Relaxed point defects in Cs2CoF6 (Fm-3m)

Each is one defect in a periodic cell, named by the atoms that it adds and removes. Nearby atoms may have rearranged, and its site needn't be the most stable one. Unless it was free, the lattice is the bulk crystal's, which may come from another functional.

One Co vacancy (Co7Cs16F48, net moment 9 μB), relaxed in r2SCAN+U:
71
Lattice="-8.8948 8.8948 0.0216 -0.0216 -8.8948 8.8948 17.7679 -17.7679 17.7679" pbc="T T T"
F -4.513 4.402 1.832
F -0.133 0.108 2.223
Cs -6.852 6.715 2.19
Cs -2.291 2.214 2.318
F -0.108 -2.707 4.491
F -2.732 -0.031 4.48
F -4.521 1.752 4.492
F -7.215 4.406 4.498
F -0.121 -4.502 6.275
F -4.543 -0.044 6.266
Cs -2.322 -2.266 6.706
Cs 2.104 -2.277 6.695
Cs -6.817 2.117 6.745
Cs -2.327 2.174 6.735
F 4.293 -4.539 7.14
F -0.092 -0.044 7.15
F -2.73 -4.505 8.932
Co 4.323 -4.495 8.933
F -4.526 -2.719 8.933
F -0.104 -1.831 8.935
F -1.889 -0.045 8.946
Co -0.097 -0.039 8.942
F 4.319 -6.283 8.957
F 2.533 -4.494 8.968
F 1.929 -8.674 9.079
F 0.194 -7.847 9.451
F 8.791 -8.926 10.71
F 4.356 -4.449 10.726
Cs 11.02 -11.141 11.145
Cs 6.571 -6.711 11.143
Cs -2.341 -2.251 11.155
Cs 2.204 -6.644 11.286
F 4.328 -8.918 11.597
F -0.079 -4.497 11.595
F 4.287 -10.734 13.34
F 10.58 -13.341 13.392
F 8.767 -11.592 13.358
F 6.118 -8.964 13.366
F 2.542 -8.92 13.411
Co 4.33 -8.944 13.387
F 4.373 -7.149 13.43
F -0.094 -6.274 13.397
F -1.905 -4.523 13.362
Co -0.108 -4.484 13.388
F 8.755 -13.369 15.152
F 4.34 -8.967 15.181
Cs 6.442 -11.298 15.474
Cs 6.554 -6.703 15.548
Cs 11.002 -15.597 15.609
Cs 11.019 -11.135 15.593
F 8.644 -8.786 15.578
F 13.27 -13.399 16.02
F 8.629 -9.995 16.797
F 8.782 -16.037 17.821
F 13.27 -15.181 17.815
F 6.089 -13.39 17.792
F 11.476 -13.396 17.815
Co 13.264 -13.384 17.811
F 4.314 -11.594 17.803
F 1.673 -8.927 17.831
F 8.654 -11.303 17.891
Cs 11.001 -15.571 20.044
Cs 6.586 -11.149 20.028
F 13.268 -17.803 20.446
F 8.771 -13.373 20.48
F 13.242 -19.598 22.226
F 11.456 -17.815 22.234
Co 13.245 -17.808 22.241
F 8.759 -15.163 22.258
F 6.971 -13.38 22.272
Co 8.765 -13.372 22.269
